Relaxed structures: P3121 GeO2(10-11) on I4/mmm Ca4Bi2O(001)

2 cells of GeO2(10-11) on 3 of Ca4Bi2O(001), with [1-210] along [010]; the film is strained by +0.0% and −4.2% in the plane and +1.3% along its normal. The learned potential PET-MAD placed the film on the substrate, for up to three pairs of terminations. DFT then relaxed up to 6 Å on each side of the interface, with the rest of the substrate held and the rest of the film rigid, and the same atoms of each slab alone.

The interface (18 Bi, 36 Ca, 36 Ge and 81 O atoms), relaxed in r2SCAN+rVV10:
171
Lattice="4.7218 0 0 0 14.1655 0 0 0 57.6" pbc="T T F"
Ca 4.719 0 6.904
Ca 4.719 4.722 6.904
Ca 4.719 9.444 6.904
Bi 2.355 2.361 7.048
Bi 2.355 7.083 7.048
Bi 2.355 11.805 7.048
Ca 2.358 -0.001 9.429
Ca 0 2.36 9.431
Ca 2.358 4.721 9.429
O 4.721 4.72 9.366
Ca 0 7.082 9.431
Ca 2.358 9.443 9.429
O 4.721 9.442 9.366
Ca 0 11.803 9.431
O 4.721 14.164 9.366
Bi 2.361 2.361 11.749
Bi 2.361 7.083 11.749
Bi 2.361 11.805 11.749
Ca 0 0 12.12
Ca 0 4.722 12.12
Ca 0 9.444 12.12
Ca 2.361 2.361 14.978
Ca 2.361 7.083 14.978
Ca 2.361 11.805 14.978
Bi 0 0 15.349
Bi 0 4.722 15.349
Bi 0 9.444 15.349
Ca 2.361 0 17.665
Ca 0 2.361 17.665
O 2.361 2.361 17.665
Ca 2.361 4.722 17.665
Ca 0 7.083 17.665
O 2.361 7.083 17.665
Ca 2.361 9.444 17.665
Ca 0 11.805 17.665
O 2.361 11.805 17.665
Bi 0 0 19.982
Bi 0 4.722 19.982
Bi 0 9.444 19.982
Ca 2.361 2.361 20.353
Ca 2.361 7.083 20.353
Ca 2.361 11.805 20.353
Ca 0 0 23.211
Ca 0 4.722 23.211
Ca 0 9.444 23.211
Bi 2.361 2.361 23.582
Bi 2.361 7.083 23.582
Bi 2.361 11.805 23.582
O 0.005 4.697 25.509
O 0.005 9.491 25.539
O 4.71 14.122 25.537
Ca 4.72 11.808 25.677
Ca 2.345 0.032 25.889
Ca 4.705 2.373 25.9
Ca 2.366 4.696 25.856
Ca 0.022 7.049 25.881
Ca 2.373 9.404 26.03
Bi 2.3 2.353 28.14
Bi 2.443 6.918 28.089
Bi 0.027 11.247 28.714
Ca 0.043 4.62 29.436
Ca 4.374 0.318 29.62
Ca 0.225 8.249 29.949
O 2.639 13.621 30.591
O 0.124 6.279 30.869
Ge 2.445 4.046 31.416
Ge 0.049 11.262 31.404
O 3.072 8.09 31.615
O 0.527 0.868 31.669
O 0.657 3.675 31.708
O 0.85 9.65 31.785
Ge 1.788 13.796 32.048
O 2.993 2.493 32.241
Ge 3.849 6.565 32.248
O 3.219 10.958 32.199
Ge 2.433 9.446 32.538
O 0.749 12.438 32.494
Ge 4.692 2.294 32.554
O 2.755 5.32 32.742
O 2.694 0.009 33.492
O 0.144 7.14 33.56
O 0.345 2.016 34.24
O 2.543 8.977 34.211
O 0.554 10.683 35.047
O 2.925 3.602 35.065
Ge 4.668 6.728 35.238
Ge 2.345 13.802 35.156
Ge 3.963 2.298 35.568
O 0.637 5.163 35.613
Ge 1.561 9.37 35.598
O 3.013 12.246 35.616
O 0.664 13.567 35.559
O 2.997 6.501 35.674
Ge 2.316 4.921 36.001
Ge 4.694 12.016 35.996
O 2.959 0.964 36.096
O 0.553 8.064 36.172
O 0.255 2.657 36.944
O 2.616 9.739 36.944
O 2.615 4.5 37.673
O 0.254 11.583 37.673
O 0.581 6.19 38.485
O 2.942 13.273 38.485
Ge 4.701 2.228 38.62
Ge 2.34 9.311 38.62
O 0.675 0.668 39.001
Ge 1.585 4.866 39.034
O 3.036 7.751 39.001
Ge 3.946 11.949 39.034
O 3.037 1.984 39.069
O 0.676 9.066 39.069
Ge 2.341 0.424 39.449
Ge 4.701 7.507 39.449
O 0.572 3.55 39.582
O 2.933 10.632 39.582
O 2.616 5.229 40.394
O 0.255 12.312 40.394
O 0.254 7.072 41.123
O 2.615 14.155 41.123
O 0.581 1.68 41.935
O 2.942 8.762 41.935
Ge 2.34 4.8 42.07
Ge 4.701 11.883 42.07
Ge 1.585 0.356 42.484
O 3.036 3.24 42.451
O 0.676 4.556 42.519
Ge 3.946 7.439 42.484
O 0.675 10.323 42.451
O 3.037 11.638 42.519
Ge 4.701 2.997 42.898
Ge 2.341 10.079 42.898
O 2.933 6.122 43.032
O 0.572 13.205 43.032
O 2.616 0.718 43.844
O 0.255 7.801 43.844
O 0.254 2.562 44.573
O 2.615 9.645 44.573
O 2.942 4.252 45.385
O 0.581 11.335 45.385
Ge 2.381 0.239 45.49
Ge 0.02 7.322 45.49
O 0.777 5.802 45.789
O 3.138 12.884 45.789
Ge 4.026 3.03 45.945
Ge 1.666 10.113 45.945
O 0.747 0.046 46.031
O 3.108 7.129 46.031
Ge 2.385 5.554 46.427
Ge 0.024 12.637 46.427
O 3.023 1.587 46.575
O 0.662 8.669 46.575
O 0.412 3.483 47.177
O 2.773 10.566 47.177
O 2.772 4.998 48.01
O 0.411 12.081 48.01
Ge 2.721 1.21 48.538
O 0.834 6.67 48.501
Ge 0.36 8.293 48.538
O 3.195 13.753 48.501
O 1.046 1.446 48.795
O 3.407 8.528 48.795
Ge 0.344 3.062 48.897
Ge 2.705 10.144 48.897
O 3.442 2.567 49.319
O 1.081 9.649 49.319
Ge 1.974 5.64 49.514
Ge 4.335 12.723 49.514
O 0.923 4.263 49.947
O 3.284 11.346 49.947
O 2.906 6.355 50.668
O 0.545 13.438 50.668

The strained slab of P3121 GeO2(10-11) alone (36 Ge and 72 O atoms), relaxed in r2SCAN+rVV10:
108
Lattice="4.7218 0 0 0 14.1655 0 0 0 33.6" pbc="T T F"
O 3.491 5.553 7.056
O 3.128 12.785 7.109
O 1.035 0.884 7.467
O 2.548 8.223 7.551
O 0.55 10.23 7.589
O 1.069 3.717 7.709
Ge 2.688 4.276 8.021
Ge 4.227 11.637 8.021
O 3.424 2.675 8.088
Ge 1.935 13.671 8.106
Ge 3.236 6.803 8.331
Ge 0.385 2.255 8.378
Ge 1.917 9.562 8.512
O 0.66 12.672 8.795
O 3 10.87 8.962
O 2.378 5.543 9.268
O 4.584 7.236 9.385
O 2.814 0.066 9.502
O 0.469 1.99 10.124
O 2.04 8.721 10.058
O 2.983 3.634 10.938
O 0.584 10.748 10.976
Ge 4.622 6.768 11.103
Ge 2.382 13.873 11.159
Ge 4.041 2.329 11.422
O 0.641 5.212 11.461
Ge 1.469 9.358 11.576
O 3.043 12.312 11.58
O 0.705 13.651 11.569
O 3.009 6.548 11.723
Ge 2.32 4.952 11.89
Ge 0.006 12.085 11.925
O 3.005 1.055 12.036
O 0.426 8.081 12.133
O 0.267 2.655 12.839
O 2.627 9.737 12.839
O 2.626 4.498 13.568
O 0.265 11.581 13.568
O 0.593 6.188 14.38
O 2.954 13.271 14.38
Ge 4.713 2.226 14.515
Ge 2.352 9.309 14.515
O 0.687 0.666 14.896
Ge 1.597 4.864 14.929
O 3.048 7.749 14.896
Ge 3.958 11.947 14.929
O 3.048 1.982 14.964
O 0.687 9.064 14.964
Ge 2.352 0.422 15.343
Ge 4.713 7.505 15.343
O 0.584 3.548 15.477
O 2.944 10.63 15.477
O 2.627 5.227 16.289
O 0.267 12.31 16.289
O 0.265 7.07 17.018
O 2.626 14.153 17.018
O 0.593 1.678 17.83
O 2.954 8.761 17.83
Ge 2.352 4.798 17.965
Ge 4.713 11.881 17.965
O 3.048 3.238 18.346
O 0.687 10.321 18.346
Ge 1.597 0.354 18.379
O 0.687 4.554 18.414
Ge 3.958 7.437 18.379
O 3.048 11.636 18.414
Ge 4.713 2.995 18.793
Ge 2.352 10.077 18.793
O 2.944 6.12 18.927
O 0.584 13.203 18.927
O 2.627 0.716 19.739
O 0.267 7.799 19.739
O 0.265 2.56 20.468
O 2.626 9.643 20.468
O 2.954 4.25 21.28
O 0.593 11.333 21.28
Ge 2.393 0.237 21.385
Ge 0.032 7.32 21.385
O 0.789 5.8 21.684
O 3.15 12.882 21.684
Ge 4.038 3.028 21.84
Ge 1.677 10.111 21.84
O 0.759 0.044 21.926
O 3.12 7.127 21.926
Ge 2.396 5.552 22.322
Ge 0.035 12.635 22.322
O 3.035 1.585 22.47
O 0.674 8.667 22.47
O 0.423 3.481 23.072
O 2.784 10.564 23.072
O 2.784 4.996 23.905
O 0.423 12.079 23.905
Ge 2.732 1.208 24.433
O 0.845 6.668 24.396
Ge 0.371 8.291 24.433
O 3.206 13.751 24.396
O 1.058 1.444 24.69
O 3.419 8.526 24.69
Ge 0.355 3.06 24.792
Ge 2.716 10.142 24.792
O 3.454 2.565 25.214
O 1.093 9.648 25.214
Ge 1.986 5.638 25.408
Ge 4.347 12.721 25.408
O 0.934 4.261 25.842
O 3.295 11.344 25.842
O 2.918 6.353 26.562
O 0.557 13.436 26.562
